Relaxed surfaces of Hg4Ti6Ta4O25 (P2/c)

Miller indices refer to the conventional cell with roughly a = 37.2 Å, b = 4.8 Å, c = 5.5 Å, beta = 85.1°. A slab's termination, or an adsorbate's site, needn't be the most stable one. Unless it was free, the lattice is the bulk crystal's, which may come from another functional.

A (100) slab (8 Hg, 50 O, 8 Ta and 12 Ti atoms), relaxed in r2SCAN+U:
78
Lattice="4.7639 0 0 0 5.5261 0 0 0 49.998" pbc="T T F"
Hg 1.335 4.831 7.549
Hg 3.392 3.288 7.663
O 4.45 5.5 8.72
O 0.31 2.656 8.762
O 2.574 1.636 9.889
O 2.203 4.383 9.954
Ta 3.629 0.16 10.372
Ta 1.139 2.87 10.418
O 0.284 1.21 11.306
O 4.492 3.984 11.291
O 2.709 0.038 12.318
O 2.078 2.786 12.324
Ti 1.215 1.308 13.086
Ti 3.568 4.087 13.05
O 4.49 2.361 13.773
O 0.3 5.124 13.771
O 2.099 1.158 14.77
O 2.687 3.924 14.761
Ti 3.591 2.317 15.478
Ti 1.213 5.065 15.481
O 4.48 0.738 16.208
O 0.306 3.499 16.209
O 2.709 2.271 17.217
O 2.08 5.034 17.217
Ti 3.636 0.768 17.937
Ti 1.138 3.529 17.953
O 0.312 1.846 18.662
O 4.476 4.607 18.663
O 2.696 0.687 19.68
O 2.089 3.451 19.68
Ta 1.224 1.683 20.548
Ta 3.561 4.448 20.55
O 0.256 0.181 21.028
O 4.529 2.944 21.026
O 1.973 2.079 22.232
O 2.809 4.841 22.232
Hg 3.519 0.576 23.64
Hg 1.254 3.338 23.637
O 4.363 1.807 24.981
O 0.406 4.569 24.975
Hg 1.25 0.274 26.316
Hg 3.515 3.038 26.319
O 1.96 1.535 27.723
O 2.796 4.297 27.724
O 4.513 0.669 28.927
O 0.241 3.432 28.929
Ta 1.208 1.928 29.406
Ta 3.546 4.693 29.408
O 2.073 0.163 30.276
O 2.68 2.925 30.276
O 0.294 1.769 31.293
O 4.457 4.53 31.294
Ti 1.133 0.082 32.019
Ti 3.632 2.847 32.003
O 2.689 1.342 32.738
O 2.06 4.105 32.738
O 0.289 0.112 33.747
O 4.463 2.877 33.746
Ti 3.556 1.311 34.474
Ti 1.178 4.059 34.477
O 2.082 2.452 35.195
O 2.67 5.218 35.186
O 4.469 1.252 36.185
O 0.279 4.015 36.183
Ti 1.201 2.289 36.906
Ti 3.555 5.068 36.87
O 2.06 0.812 37.637
O 2.691 3.59 37.632
O 4.485 5.166 38.65
O 0.277 2.392 38.665
Ta 3.631 3.506 39.538
Ta 1.14 0.69 39.584
O 2.566 1.993 40.002
O 2.195 4.74 40.067
O 0.319 0.876 41.236
O 4.459 3.72 41.194
Hg 1.378 3.088 42.293
Hg 3.435 1.545 42.406

A (100) slab (8 Hg, 50 O, 8 Ta and 12 Ti atoms), relaxed in r2SCAN+U:
78
Lattice="4.7639 0 0 0 5.5261 0 0 0 51.9938" pbc="T T F"
O 4.72 3.228 8.068
Hg 1.362 2.109 9
Hg 3.933 4.817 9.078
O 2.91 1.045 9.99
O 2.124 3.923 10.331
O 0.239 0.223 11.353
O 4.566 2.973 11.403
Ta 3.565 1.486 11.825
Ta 1.269 4.248 11.883
O 2.108 2.484 12.727
O 2.694 5.306 12.753
O 4.476 1.35 13.706
O 0.311 4.101 13.807
Ti 1.129 2.433 14.48
Ti 3.653 5.195 14.478
O 2.072 0.922 15.211
O 2.703 3.686 15.194
O 0.291 2.449 16.201
O 4.463 5.228 16.22
Ti 1.2 0.877 16.929
Ti 3.549 3.645 16.941
O 2.083 4.793 17.649
O 2.676 2.035 17.652
O 4.472 3.592 18.648
O 0.292 0.831 18.657
Ti 3.575 1.886 19.353
Ti 1.194 4.655 19.36
O 2.698 0.382 20.083
O 2.062 3.148 20.085
O 4.437 1.994 21.128
O 0.321 4.757 21.127
Ta 3.584 0.211 21.986
Ta 1.174 2.973 21.983
O 2.077 1.423 22.45
O 2.682 4.187 22.452
O 4.242 0.639 23.689
O 0.517 3.402 23.687
Hg 3.569 2.17 24.996
Hg 1.194 4.931 24.994
Hg 1.195 1.023 26.998
Hg 3.57 3.788 27
O 0.522 2.554 28.305
O 4.247 5.317 28.307
O 2.687 1.771 29.543
O 2.082 4.532 29.542
Ta 3.59 0.22 30.011
Ta 1.179 2.982 30.008
O 0.327 1.199 30.865
O 4.443 3.963 30.867
O 2.702 0.046 31.909
O 2.066 2.811 31.911
Ti 1.189 1.307 32.64
Ti 3.57 4.065 32.633
O 4.472 2.363 33.337
O 0.292 5.128 33.346
O 2.088 1.158 34.342
O 2.681 3.927 34.345
Ti 3.564 2.316 35.065
Ti 1.215 5.074 35.053
O 4.473 0.744 35.793
O 0.301 3.491 35.773
O 2.692 2.271 36.783
O 2.061 5.034 36.799
Ti 3.635 0.76 37.513
Ti 1.111 3.525 37.515
O 4.453 4.618 38.187
O 0.288 1.843 38.288
O 2.07 3.413 39.24
O 2.656 0.709 39.267
Ta 3.494 4.472 40.111
Ta 1.199 1.708 40.169
O 0.198 0.22 40.591
O 4.524 2.971 40.64
O 2.64 4.797 41.663
O 1.854 2.149 42.004
Hg 0.831 3.903 42.916
Hg 3.402 1.084 42.994
O 0.044 5.492 43.926
